Relaxed surfaces of Sr3Ir8Si8KNa (I4mm)

Miller indices refer to the conventional cell with roughly a = 4.1 Å, c = 46.3 Å. A slab's termination, or an adsorbate's site, needn't be the most stable one. Unless it was free, the lattice is the bulk crystal's, which may come from another functional.

A (001) slab (8 Ir, 1 K, 1 Na, 8 Si and 3 Sr atoms), relaxed in r2SCAN+rVV10 with the first 11 atoms held:
21
Lattice="4.1155 0 0 0 4.1155 0 0 0 36.2833" pbc="T T F"
Sr 2.058 2.058 12.681
Si 0 0 14.055
Ir 2.058 0 15.269
Ir 0 2.058 15.269
Si 2.058 2.058 16.498
Sr 0 0 17.87
Si 2.058 2.058 19.239
Ir 2.058 0 20.469
Ir 0 2.058 20.469
Si 0 0 21.681
Sr 2.058 2.058 23.059
Na 0 0 7.747
Si 2.058 2.058 8.873
Ir 2.058 0 10.082
Ir 0 2.058 10.082
Si 0 0 11.292
Si 0 0 24.456
Ir 2.058 0 25.648
Ir 0 2.058 25.648
Si 2.058 2.058 26.849
K 0 0 28.567

A (101) slab (24 Ir, 3 K, 3 Na, 24 Si and 9 Sr atoms), relaxed in r2SCAN+rVV10 with the first 21 atoms held:
63
Lattice="4.1155 0 0 -2.0578 23.2761 0 0 0 27.495" pbc="T T F"
Na 2.058 12.499 11.879
Ir 0 14.801 12.084
Si 2.058 16.001 12.19
Si 2.058 18.75 12.434
Ir 0 19.958 12.541
Sr 2.058 22.549 12.771
Ir 2.058 1.862 13.001
Si 0 3.069 13.108
Si 0 5.834 13.354
Ir 2.058 7.017 13.459
K 0 9.865 13.711
Si 0 13.403 14.026
Ir 2.058 14.619 14.133
Sr 0 17.199 14.362
Ir 2.058 19.776 14.591
Si 0 21 14.7
Si 2.058 0.455 14.942
Ir 0 1.68 15.051
Sr 2.058 4.26 15.28
Ir 0 6.835 15.508
Si 2.058 8.043 15.616
Na 2.058 13.799 7.064
Si 2.058 16.61 7.962
Ir 0 15.536 8.151
Si 2.058 19.295 8.194
Sr 2.058 22.947 8.38
Ir 0 20.317 8.596
Si 0 3.304 8.84
K 0 9.624 8.909
Ir 2.058 2.223 9.054
Si 0 6.053 9.075
Ir 2.058 7.059 9.461
Si 0 13.932 9.84
Ir 2.058 15.068 10.032
Sr 0 17.676 10.207
Ir 2.058 20.227 10.534
Si 0 21.424 10.639
Si 2.058 0.767 10.868
Ir 0 1.965 10.976
Sr 2.058 4.553 11.087
Ir 0 7.123 11.392
Si 2.058 8.29 11.44
Na 2.058 12.227 16.135
Ir 0 14.539 16.167
Si 2.058 15.72 16.245
Si 2.058 18.324 16.488
Ir 0 19.528 16.592
Sr 2.058 22.161 17.049
Ir 2.058 1.563 17.061
Si 0 2.768 17.17
Si 0 5.365 17.372
Ir 2.058 6.528 17.524
Ir 2.058 14.335 18.102
K 0 9.342 18.324
Ir 2.058 19.45 18.527
Si 0 13.68 18.581
Sr 0 16.887 18.832
Si 0 20.403 18.947
Ir 0 1.285 18.973
Si 2.058 0.271 19.22
Ir 0 6.335 19.459
Sr 2.058 3.676 19.751
Si 2.058 6.83 20.089

A (118) slab (32 Ir, 4 K, 4 Na, 32 Si and 12 Sr atoms), relaxed in r2SCAN+rVV10 with the first 37 atoms held:
84
Lattice="5.8202 0 0 2.9101 25.9431 0 0 0 25.695" pbc="T T F"
Si 2.91 15.577 10.934
K 2.91 2.975 11.12
Ir 4.365 25.71 11.137
Ir 7.275 25.71 11.137
Si 2.91 9.623 11.201
Sr 5.82 22.747 11.278
Ir 4.365 19.779 11.416
Ir 7.275 19.779 11.416
Sr 5.82 16.804 11.55
Ir 4.365 13.826 11.683
Ir 7.275 13.826 11.683
Sr 5.82 10.861 11.822
Si 2.91 23.996 11.905
Ir 1.455 7.893 11.961
Ir 4.365 7.893 11.961
Na 5.82 5.175 12.224
Si 2.91 18.027 12.164
Si 2.91 12.089 12.439
Si 2.91 6.15 12.713
Si 2.91 0.198 12.981
Si 5.82 20.209 13.26
Si 5.82 14.271 13.535
K 5.82 1.669 13.72
Ir 4.365 24.404 13.738
Ir 7.275 24.404 13.738
Si 5.82 8.317 13.802
Sr 2.91 21.441 13.878
Ir 4.365 18.473 14.016
Ir 7.275 18.473 14.016
Sr 2.91 15.498 14.151
Ir 1.455 12.52 14.284
Ir 4.365 12.52 14.284
Sr 2.91 9.555 14.423
Si 5.82 22.69 14.505
Ir 1.455 6.588 14.562
Ir 4.365 6.588 14.562
Si 5.82 16.722 14.765
K 5.82 4.061 7.415
Si 2.91 2.529 7.756
Sr 2.91 24.199 8.127
Si 5.82 22.903 8.19
Si 5.82 16.864 8.376
Ir 1.403 1.057 8.635
Ir 4.418 1.057 8.635
Sr 2.91 18.265 8.586
Si 5.82 11.033 8.699
Sr 2.91 12.348 8.794
Ir 4.37 21.272 8.968
Ir 7.27 21.272 8.968
Ir 4.371 15.267 9.188
Ir 7.269 15.267 9.188
Si 5.82 25.305 9.256
Na 2.91 6.714 9.367
Ir 1.448 9.398 9.452
Ir 4.373 9.398 9.452
Si 5.82 19.478 9.525
Si 5.82 13.478 9.784
Si 5.82 7.647 10.055
Si 5.82 1.56 10.418
Si 2.91 21.596 10.725
Na 2.91 3.823 14.918
Si 5.82 10.709 14.97
Si 5.82 4.854 15.351
Si 2.91 24.623 15.621
Si 2.91 18.817 15.917
Si 2.91 12.827 16.174
Ir 4.355 22.887 16.247
Ir 7.286 22.887 16.247
Si 2.91 7.008 16.453
Ir 4.361 17.029 16.513
Ir 7.28 17.029 16.513
Ir 1.456 11.034 16.732
Ir 4.364 11.034 16.732
Sr 5.82 19.961 16.887
K 2.91 0.028 16.973
Si 2.91 21.262 17.018
Ir 1.467 5.276 17.088
Ir 4.354 5.276 17.088
Sr 5.82 14.04 17.109
Si 2.91 15.431 17.324
Sr 5.82 8.07 17.485
Si 2.91 9.409 17.511
Si 2.91 3.746 17.991
Na 5.82 4.02 19.256

A (103) slab (24 Ir, 3 K, 3 Na, 24 Si and 9 Sr atoms), relaxed in r2SCAN+rVV10 with the first 27 atoms held:
63
Lattice="4.1155 0 0 -2.0578 23.9928 0 0 0 28.7961" pbc="T T F"
Sr 2.058 1.309 12.085
Ir 0 17.244 12.069
Si 0 10.532 12.411
Ir 2.058 11.712 12.725
Sr 2.058 19.758 12.738
Ir 0 3.807 12.75
Si 2.058 4.979 13.062
Sr 0 14.214 13.392
Ir 0 22.269 13.407
Si 2.058 23.44 13.719
Na 2.058 8.949 14.119
Ir 2.058 16.715 14.058
Si 0 2.13 14.433
Si 0 17.902 14.374
Ir 2.058 3.278 14.739
Ir 0 11.182 14.714
Si 2.058 12.346 15.024
Si 0 20.552 15.079
Ir 2.058 21.74 15.396
K 0 6.041 15.474
Si 2.058 15.013 15.734
Ir 0 16.185 16.046
Sr 2.058 0.25 16.062
Si 0 9.473 16.388
Ir 0 2.748 16.727
Ir 2.058 10.653 16.702
Sr 2.058 18.699 16.715
Si 2.058 18.089 7.536
Si 0 12.357 8.213
Ir 0 18.466 8.246
Sr 2.058 21.137 8.444
Ir 2.058 12.792 8.903
Sr 0 15.435 9.01
Si 0 0.498 9.635
Ir 0 23.385 9.638
Na 2.058 10.217 10.028
Ir 2.058 17.903 10.109
Si 0 3.135 10.33
Si 0 19.037 10.49
K 0 6.645 10.726
Ir 0 12.355 10.79
Ir 2.058 4.083 10.881
Si 2.058 13.486 11.107
Si 0 21.576 11.12
Ir 2.058 22.743 11.447
Si 2.058 16.102 11.717
Si 2.058 3.825 17.132
Ir 0 21.253 17.348
Si 2.058 22.416 17.678
Sr 0 13.276 17.767
Ir 2.058 15.854 17.92
Si 0 0.93 18.31
Na 2.058 7.962 18.26
Si 0 16.792 18.48
Ir 0 10.31 18.576
Ir 2.058 2.014 18.697
Si 0 19.508 19.169
Ir 2.058 20.594 19.151
Si 2.058 10.67 19.304
K 0 4.54 19.91
Sr 0 22.772 20.386
Ir 0 1.439 20.559
Si 2.058 1.801 21.276

A (103) slab (40 Ir, 5 K, 5 Na, 40 Si and 15 Sr atoms), relaxed in r2SCAN+rVV10 with the first 27 atoms held:
105
Lattice="4.1155 0 0 -2.0578 23.9928 0 0 0 36.7501" pbc="T T F"
Ir 0 16.185 16.046
Sr 2.058 0.25 16.062
Si 0 9.473 16.388
Ir 0 2.748 16.727
Ir 2.058 10.653 16.702
Sr 2.058 18.699 16.715
Si 2.058 3.92 17.039
Sr 0 13.155 17.369
Ir 0 21.21 17.384
Si 2.058 22.381 17.696
Ir 2.058 15.656 18.035
Na 2.058 7.89 18.096
Si 0 1.072 18.41
Si 0 16.843 18.351
Ir 2.058 2.219 18.716
Ir 0 10.123 18.691
Si 2.058 11.287 19.001
Si 0 19.493 19.056
Ir 2.058 20.681 19.373
K 0 4.982 19.451
Si 2.058 13.954 19.711
Ir 0 15.126 20.023
Sr 0 23.184 20.039
Si 0 8.414 20.365
Ir 0 1.69 20.704
Ir 2.058 9.594 20.679
Sr 2.058 17.64 20.692
Si 2.058 18.123 7.552
Si 0 12.462 8.165
Ir 0 18.521 8.257
Sr 2.058 21.158 8.422
Ir 2.058 12.871 8.869
Sr 0 15.507 8.99
Si 0 0.421 9.574
Ir 0 23.32 9.632
Na 2.058 10.299 10.011
Ir 2.058 17.943 10.117
Si 0 2.999 10.236
K 0 6.45 10.495
Si 0 19.068 10.509
Ir 2.058 3.929 10.776
Ir 0 12.482 10.751
Si 2.058 13.601 11.074
Si 0 21.555 11.16
Ir 2.058 22.708 11.468
Si 2.058 16.135 11.706
Sr 2.058 1.226 12.006
Ir 0 17.27 12.075
Si 0 10.717 12.334
Ir 0 3.68 12.703
Ir 2.058 11.839 12.728
Sr 2.058 19.754 12.782
Si 2.058 4.82 12.923
Sr 0 14.272 13.39
Ir 0 22.265 13.453
Si 2.058 23.429 13.735
Na 2.058 9.004 13.937
Ir 2.058 16.722 14.063
Si 0 2.089 14.439
Si 0 17.89 14.373
Ir 2.058 3.24 14.73
Ir 0 11.197 14.704
Si 2.058 12.36 15.038
Si 0 20.549 15.097
K 0 6.026 15.319
Ir 2.058 21.733 15.416
Si 2.058 15.015 15.738
Si 2.058 2.836 21.043
Sr 0 12.096 21.332
Ir 0 20.132 21.349
Si 2.058 21.303 21.661
Ir 2.058 14.58 21.998
Na 2.058 6.864 22.128
Si 0 15.752 22.333
Si 0 0 22.385
Ir 2.058 1.129 22.729
Ir 0 9.147 22.655
Si 2.058 10.294 23.004
Si 0 18.401 23.024
Ir 2.058 19.577 23.305
K 0 3.833 23.584
Si 2.058 12.846 23.664
Ir 0 14.001 23.943
Sr 0 22.063 23.979
Si 0 7.488 24.333
Ir 2.058 8.606 24.65
Ir 0 0.495 24.701
Sr 2.058 16.518 24.765
Si 2.058 1.589 25.127
Ir 0 19.089 25.289
Si 2.058 20.233 25.607
Sr 0 11.171 25.772
Ir 2.058 13.687 25.845
Na 2.058 5.895 26.239
Si 2.058 22.677 26.275
Si 0 14.578 26.43
Ir 0 8.228 26.543
Ir 0 23.766 26.666
Ir 2.058 18.43 27.102
Si 0 17.361 27.166
Si 2.058 8.554 27.283
K 0 2.31 27.893
Sr 0 20.56 28.364
Ir 2.058 23.192 28.525
Si 0 23.58 29.24

A (107) slab (24 Ir, 3 K, 3 Na, 24 Si and 9 Sr atoms), relaxed in r2SCAN+rVV10 with the first 29 atoms held:
63
Lattice="4.1155 0 0 -2.0578 27.2952 0 0 0 28.5474" pbc="T T F"
Ir 2.058 10.915 11.92
Ir 0 22.988 12.153
Si 2.058 15.368 12.264
Na 2.058 7.866 12.448
Si 2.058 24.017 12.792
K 0 4.689 12.897
Ir 0 16.399 12.904
Ir 0 1.175 13.136
Sr 0 13.115 13.287
Si 0 20.857 13.252
Ir 0 9.829 13.668
Si 2.058 2.205 13.776
Ir 2.058 21.902 13.901
Si 2.058 10.853 14.304
Sr 2.058 18.609 14.277
Si 2.058 26.376 14.257
Ir 2.058 15.313 14.652
Si 0 7.707 14.772
Ir 2.058 0.089 14.884
Si 0 16.357 15.301
Sr 0 24.102 15.268
Ir 2.058 8.743 15.416
Ir 0 20.816 15.648
Si 2.058 13.197 15.76
Na 2.058 5.694 15.944
Si 2.058 21.845 16.288
K 0 2.517 16.393
Ir 0 14.227 16.4
Ir 2.058 26.298 16.632
Si 0 12.752 7.758
Ir 2.058 12.967 8.549
Si 2.058 18.244 8.75
Na 2.058 10.128 8.893
Sr 0 15.422 9.457
Ir 0 18.471 9.539
Si 0 23.73 9.683
Ir 0 12.09 10.242
Sr 2.058 20.909 10.438
Ir 2.058 23.961 10.475
Si 0 2.079 10.67
Si 2.058 13.071 10.873
Ir 2.058 17.537 11.219
Si 0 9.942 11.269
Sr 0 26.381 11.415
Ir 2.058 2.099 11.462
Si 0 18.534 11.872
Si 0 18.676 16.678
Ir 0 7.734 17.087
Sr 0 10.807 17.12
Ir 2.058 19.673 17.33
Si 0 27.265 17.286
Si 2.058 24.147 17.676
Si 2.058 7.87 17.889
Ir 2.058 13.24 18.074
Sr 2.058 16.296 18.115
Ir 0 25.114 18.312
Si 0 13.467 18.865
Ir 0 18.734 19.01
Sr 0 21.776 19.085
Si 2.058 18.961 19.8
Ir 2.058 24.223 19.998
K 0 0.08 20.071
Si 0 24.426 20.794

A (107) slab (40 Ir, 5 K, 5 Na, 40 Si and 15 Sr atoms), relaxed in r2SCAN+rVV10 with the first 29 atoms held:
105
Lattice="4.1155 0 0 -2.0578 27.2952 0 0 0 35.539" pbc="T T F"
Ir 2.058 8.743 15.416
Ir 0 20.816 15.648
Si 2.058 13.197 15.76
Na 2.058 5.694 15.944
Si 2.058 21.845 16.288
K 0 2.517 16.393
Ir 0 14.227 16.4
Ir 2.058 26.298 16.632
Si 0 18.686 16.747
Sr 0 10.943 16.782
Ir 0 7.658 17.164
Si 2.058 0.033 17.272
Ir 2.058 19.73 17.396
Si 2.058 8.681 17.799
Sr 2.058 16.437 17.773
Si 2.058 24.204 17.753
Ir 2.058 13.141 18.148
Si 0 5.535 18.267
Ir 0 25.212 18.38
Si 0 14.185 18.796
Sr 0 21.93 18.763
Ir 2.058 6.572 18.912
Ir 0 18.644 19.144
Si 2.058 11.025 19.256
Na 2.058 3.522 19.44
Si 2.058 19.674 19.784
K 0 0.345 19.888
Ir 0 12.055 19.896
Ir 2.058 24.126 20.128
Si 0 12.825 7.765
Ir 2.058 13.016 8.557
Si 2.058 18.321 8.743
Na 2.058 10.203 8.934
Sr 0 15.488 9.449
Ir 0 18.512 9.537
Si 0 23.765 9.733
Ir 0 12.173 10.264
Sr 2.058 20.955 10.464
Ir 2.058 23.976 10.526
Si 0 1.99 10.697
Si 2.058 13.164 10.883
Ir 2.058 17.592 11.222
Si 0 10.056 11.301
Sr 0 26.377 11.44
Ir 2.058 2.056 11.491
Si 0 18.58 11.874
Ir 2.058 11.027 11.982
Si 2.058 15.426 12.238
Ir 0 23.065 12.227
Na 2.058 8.039 12.399
K 0 4.643 12.532
Ir 0 16.426 12.911
Si 2.058 24.052 12.862
Ir 0 1.179 13.181
Si 0 20.894 13.232
Sr 0 13.18 13.302
Ir 0 9.872 13.695
Si 2.058 2.147 13.827
Ir 2.058 21.908 13.913
Si 2.058 26.343 14.228
Si 2.058 10.884 14.346
Sr 2.058 18.633 14.285
Ir 2.058 15.324 14.657
Si 0 7.718 14.756
Ir 2.058 0.036 14.883
Si 0 16.356 15.294
Sr 0 24.097 15.28
Sr 0 8.771 20.265
Si 0 16.514 20.25
Ir 0 5.554 20.654
Si 0 25.143 20.787
Ir 2.058 17.546 20.887
Si 2.058 22.007 21.217
Si 2.058 6.541 21.328
Sr 2.058 14.232 21.258
Ir 2.058 10.954 21.631
Si 0 3.446 21.697
Ir 0 23.004 21.868
Sr 0 19.695 22.241
Si 0 11.963 22.314
Ir 2.058 4.4 22.36
Ir 0 16.437 22.633
Si 2.058 8.8 22.672
Na 2.058 1.327 22.873
Ir 0 9.785 23.314
Si 2.058 17.438 23.305
K 2.058 25.369 23.522
Ir 2.058 21.841 23.579
Si 0 14.277 23.666
Ir 0 3.353 24.015
Sr 0 6.405 24.107
Ir 2.058 15.265 24.318
Si 0 22.802 24.259
Si 2.058 19.7 24.659
Si 2.058 3.424 24.819
Ir 2.058 8.851 25.005
Sr 2.058 11.883 25.081
Ir 0 20.673 25.286
Si 0 9.051 25.797
Ir 0 14.333 26.001
Sr 0 17.355 26.078
Si 2.058 14.523 26.795
Ir 2.058 19.818 26.987
K 2.058 22.934 27.055
Si 0 19.993 27.784

A (118) slab (32 Ir, 4 K, 4 Na, 32 Si and 12 Sr atoms), relaxed in r2SCAN+rVV10 with the first 38 atoms held:
84
Lattice="5.8202 0 0 2.9101 25.9431 0 0 0 25.6846" pbc="T T F"
K 5.82 9.504 10.841
Ir 1.455 6.296 10.859
Ir 4.365 6.296 10.859
Si 5.82 16.152 10.923
Sr 5.82 3.333 10.999
Ir 1.455 0.365 11.137
Ir 4.365 0.365 11.137
Sr 2.91 23.332 11.272
Ir 4.365 20.355 11.405
Ir 7.275 20.355 11.405
Sr 2.91 17.389 11.544
Si 2.91 4.582 11.626
Ir 4.365 14.422 11.683
Ir 7.275 14.422 11.683
Na 2.91 11.704 11.946
Si 5.82 24.556 11.886
Si 5.82 18.618 12.161
Si 5.82 12.678 12.435
Si 5.82 6.726 12.703
Si 5.82 0.795 12.981
Si 2.91 20.8 13.257
K 2.91 8.198 13.442
Ir 1.455 4.99 13.46
Ir 4.365 4.99 13.46
Si 2.91 14.846 13.523
Sr 2.91 2.027 13.6
Ir 4.365 25.002 13.738
Ir 7.275 25.002 13.738
Sr 5.82 22.027 13.872
Ir 4.365 19.049 14.006
Ir 7.275 19.049 14.006
Sr 5.82 16.084 14.145
Si 5.82 3.276 14.227
Ir 4.365 13.116 14.283
Ir 7.275 13.116 14.283
Na 5.82 10.398 14.547
Si 2.91 23.25 14.487
Si 2.91 17.312 14.762
K 2.91 8.857 5.871
Si 5.82 3.463 7.879
Sr 2.91 4.894 7.984
Si 2.91 23.404 8.108
Sr 5.82 24.801 8.314
Ir 1.315 7.541 8.368
Ir 4.505 7.541 8.368
Si 2.91 17.597 8.412
Sr 5.82 18.891 8.532
Ir 1.458 1.853 8.687
Ir 4.363 1.853 8.687
Ir 4.373 21.823 8.94
Ir 7.268 21.823 8.94
Si 5.82 5.768 9.011
Na 5.82 13.334 9.049
Si 5.82 0.065 9.248
Ir 4.352 15.961 9.175
Ir 7.288 15.961 9.175
Si 2.91 20.033 9.51
Si 2.91 14.216 9.781
Si 2.91 7.99 9.96
Si 2.91 2.177 10.455
Si 5.82 22.161 10.715
Si 2.91 11.373 15.059
Si 2.91 5.304 15.324
Si 5.82 25.339 15.626
Si 5.82 19.38 15.906
Ir 1.468 3.539 16.065
Ir 4.352 3.539 16.065
Si 5.82 13.543 16.174
Ir 4.384 23.54 16.223
Ir 7.257 23.54 16.223
K 5.82 6.919 16.411
Ir 4.38 17.589 16.492
Ir 7.26 17.589 16.492
Sr 5.82 0.453 16.658
Si 2.91 1.84 16.818
Ir 1.446 11.809 16.796
Ir 4.374 11.809 16.796
Sr 2.91 20.58 16.849
Si 5.82 21.93 17.04
Sr 2.91 14.613 17.196
Si 5.82 15.944 17.246
Si 5.82 10.281 17.683
Si 5.82 3.85 17.793
Na 2.91 10.509 18.954

A (116) slab (32 Ir, 4 K, 4 Na, 32 Si and 12 Sr atoms), relaxed in r2SCAN+rVV10 with the first 29 atoms held:
84
Lattice="5.8202 0 0 0 24.7742 0 0 0 27.3895" pbc="T T F"
Sr 0 24.504 11.889
Na 2.91 8.154 11.951
Si 0 9.175 12.336
Si 2.91 17.338 12.3
Ir 1.455 21.567 12.338
Ir 4.365 21.567 12.338
Si 2.91 1.038 12.381
Sr 0 18.622 12.783
Si 0 3.283 13.227
Si 2.91 11.444 13.19
Ir 1.455 15.675 13.228
Ir 4.365 15.675 13.228
Si 2.91 19.903 13.266
Sr 0 12.74 13.678
K 2.91 4.824 13.807
Ir 1.455 9.804 14.127
Ir 4.365 9.804 14.127
Si 0 22.188 14.126
Ir 1.455 1.636 14.161
Ir 4.365 1.636 14.161
Si 2.91 14.027 14.163
Sr 2.91 23.478 14.612
Na 0 7.128 14.675
Si 0 16.312 15.023
Si 0 0.012 15.105
Si 2.91 8.149 15.059
Ir 1.455 20.541 15.061
Ir 4.365 20.541 15.061
Sr 2.91 17.597 15.507
K 2.91 6.46 7.255
Si 0 4.944 7.71
Sr 2.91 0.799 8.543
Ir 1.504 3.605 8.79
Ir 4.316 3.605 8.79
Si 0 24.306 8.796
Ir 1.423 11.791 8.855
Ir 4.397 11.791 8.855
Na 0 9.254 9.03
Si 0 1.997 9.601
Si 2.91 10.225 9.626
Si 0 18.396 9.634
Sr 2.91 19.751 9.687
Ir 1.455 22.777 9.746
Ir 4.365 22.777 9.746
Sr 2.91 14.03 10.319
Si 2.91 4.295 10.509
Si 0 12.553 10.501
Si 0 21.054 10.486
Ir 1.428 16.872 10.611
Ir 4.393 16.872 10.611
K 0 5.845 10.902
Ir 1.444 2.61 11.435
Ir 4.376 2.61 11.435
Ir 1.447 10.849 11.437
Ir 4.373 10.849 11.437
Si 0 15.132 11.388
Si 2.91 23.295 11.459
Si 0 10.423 15.927
Si 0 18.822 15.932
Si 2.91 2.048 16.018
Ir 1.457 14.684 15.953
Ir 4.363 14.684 15.953
Sr 2.91 11.764 16.31
Ir 1.47 0.374 16.817
Ir 4.35 0.374 16.817
Si 0 12.985 16.845
Ir 1.453 8.788 16.877
Ir 4.367 8.788 16.877
Si 2.91 21.053 16.913
K 0 3.4 17.224
Ir 1.451 19.326 17.66
Ir 4.369 19.326 17.66
Sr 0 22.3 17.747
Si 0 7.222 17.777
Si 2.91 15.219 17.811
Si 2.91 23.613 17.764
Na 2.91 6.527 18.243
Ir 1.468 13.483 18.543
Ir 4.352 13.483 18.543
Si 2.91 9.562 18.585
Sr 0 16.413 18.649
Si 2.91 17.812 18.624
Sr 0 10.622 19.364
Si 2.91 11.895 19.393

A (114) slab (32 Ir, 4 K, 4 Na, 32 Si and 12 Sr atoms), relaxed in r2SCAN+rVV10 with the first 34 atoms held:
84
Lattice="5.8202 0 0 2.9101 23.9044 0 0 0 28.7881" pbc="T T F"
Sr 5.82 2.908 12.2
Si 2.91 14.695 12.159
Si 2.91 4.264 12.541
Sr 5.82 16.038 12.496
Si 2.91 17.371 12.83
Ir 1.455 0.042 12.981
Ir 4.365 0.042 12.981
Si 5.82 6.591 13.125
Ir 4.365 13.172 13.277
Ir 7.275 13.172 13.277
Si 5.82 19.74 13.425
K 2.91 8.189 13.526
Sr 2.91 21.071 13.759
Na 5.82 10.576 14.125
Si 5.82 22.399 14.093
Ir 1.455 5.061 14.241
Ir 4.365 5.061 14.241
Si 2.91 11.634 14.391
Ir 4.365 18.194 14.537
Ir 7.275 18.194 14.537
Si 5.82 0.863 14.687
Sr 2.91 2.2 15.023
Si 5.82 13.986 14.981
Sr 2.91 15.33 15.318
Si 5.82 3.555 15.363
Si 5.82 16.663 15.653
Ir 4.365 23.237 15.803
Ir 7.275 23.237 15.803
Si 2.91 5.883 15.947
Ir 4.365 12.464 16.099
Ir 7.275 12.464 16.099
Si 2.91 19.031 16.248
K 5.82 7.48 16.348
Sr 5.82 20.363 16.582
Si 5.82 21.196 7.876
Sr 2.91 22.549 7.869
Si 5.82 23.742 8.521
Ir 4.368 19.788 9.004
Ir 7.272 19.788 9.004
Sr 2.91 16.836 9.268
Si 5.82 15.504 9.384
K 5.82 8.404 9.663
Si 5.82 18.146 9.935
Ir 1.445 0.534 10.18
Ir 4.375 0.534 10.18
Si 2.91 6.98 10.342
Ir 4.374 14.091 10.501
Ir 7.266 14.091 10.501
Si 2.91 20.467 10.662
Na 2.91 11.471 10.99
Sr 5.82 21.768 10.967
Si 2.91 23.024 11.301
Ir 1.385 5.73 11.49
Ir 4.435 5.73 11.49
Si 5.82 12.519 11.472
Ir 4.371 18.875 11.716
Ir 7.269 18.875 11.716
Si 2.91 1.53 11.776
Si 2.91 21.759 17.023
Ir 1.456 4.355 17.075
Ir 4.365 4.355 17.075
Na 2.91 9.873 17.076
Si 5.82 10.963 17.268
Ir 4.347 17.372 17.252
Ir 7.294 17.372 17.252
Si 2.91 0.232 17.482
Sr 5.82 1.478 17.807
Si 2.91 13.325 17.842
Si 2.91 2.758 18.121
Si 2.91 15.944 18.366
Sr 5.82 14.616 18.588
Ir 4.375 22.727 18.611
Ir 7.265 22.727 18.611
Si 5.82 4.968 18.854
Ir 1.466 11.784 18.857
Ir 4.355 11.784 18.857
Ir 1.459 3.393 19.797
Ir 4.361 3.393 19.797
K 2.91 6.568 19.868
Si 2.91 10.491 20.075
Si 2.91 23.388 20.275
Sr 2.91 0.668 20.913
Si 5.82 1.995 20.918
Na 5.82 11.071 21.257

A (112) slab (32 Ir, 4 K, 4 Na, 32 Si and 12 Sr atoms), relaxed in r2SCAN+rVV10 with the first 39 atoms held:
84
Lattice="5.8202 0 0 0 23.3669 0 0 0 29.6927" pbc="T T F"
K 0 9.827 12.163
Na 2.91 12.269 12.469
Ir 1.455 1.673 12.606
Ir 4.365 1.673 12.606
Si 0 13.351 12.605
Si 2.91 15.758 12.907
Sr 0 17.132 13.08
Ir 1.455 6.809 13.25
Ir 4.365 6.809 13.25
Si 2.91 18.496 13.251
Si 0 20.919 13.555
Sr 2.91 22.281 13.726
Si 0 0.272 13.896
Si 2.91 2.695 14.2
Ir 1.455 14.381 14.201
Ir 4.365 14.381 14.201
Sr 0 4.063 14.372
Si 2.91 5.449 14.546
Si 0 7.83 14.845
Ir 1.455 19.518 14.846
Ir 4.365 19.518 14.846
K 2.91 9.464 15.05
Na 0 11.907 15.357
Ir 1.455 1.311 15.493
Ir 4.365 1.311 15.493
Si 2.91 12.989 15.493
Si 0 15.395 15.795
Sr 2.91 16.77 15.967
Ir 1.455 6.446 16.138
Ir 4.365 6.446 16.138
Si 0 18.133 16.138
Si 2.91 20.556 16.442
Sr 0 21.918 16.613
Si 2.91 23.277 16.784
Si 0 2.332 17.088
Ir 1.455 14.019 17.088
Ir 4.365 14.019 17.088
Sr 2.91 3.7 17.26
Si 0 5.087 17.434
Sr 2.91 22.994 7.701
Si 0 21.635 7.875
Si 0 0.877 8.177
Ir 1.457 20.386 9.169
Ir 4.363 20.386 9.169
Ir 1.452 1.784 9.742
Ir 4.368 1.784 9.742
Sr 2.91 17.451 9.836
Si 0 16.059 10.099
Si 0 18.878 10.296
Si 2.91 21.29 10.723
Sr 0 22.611 10.878
Si 2.91 0.551 11.044
Sr 2.91 4.455 11.11
Si 0 2.948 11.202
Ir 1.454 14.826 11.397
Ir 4.366 14.826 11.397
Si 0 5.854 11.696
Ir 1.447 19.84 11.964
Ir 4.373 19.84 11.964
Si 2.91 8.179 12.106
Ir 1.474 19.029 17.642
Ir 4.346 19.029 17.642
Si 2.91 7.41 17.782
K 0 9.077 18.142
Ir 1.465 1.064 18.311
Ir 4.356 1.064 18.311
Na 2.91 11.553 18.365
Si 0 12.666 18.424
Si 2.91 15.077 18.714
Si 2.91 17.743 18.916
Ir 1.466 5.99 19.024
Ir 4.354 5.99 19.024
Sr 0 16.453 19.315
Si 2.91 1.95 19.874
Ir 1.466 13.67 19.906
Ir 4.355 13.67 19.906
Si 2.91 4.49 20.268
Sr 0 3.087 20.564
Si 0 6.886 20.693
Si 2.91 12.537 21.273
K 2.91 8.521 21.499
Ir 1.474 5.493 21.746
Ir 4.346 5.493 21.746
Na 0 13.21 22.37
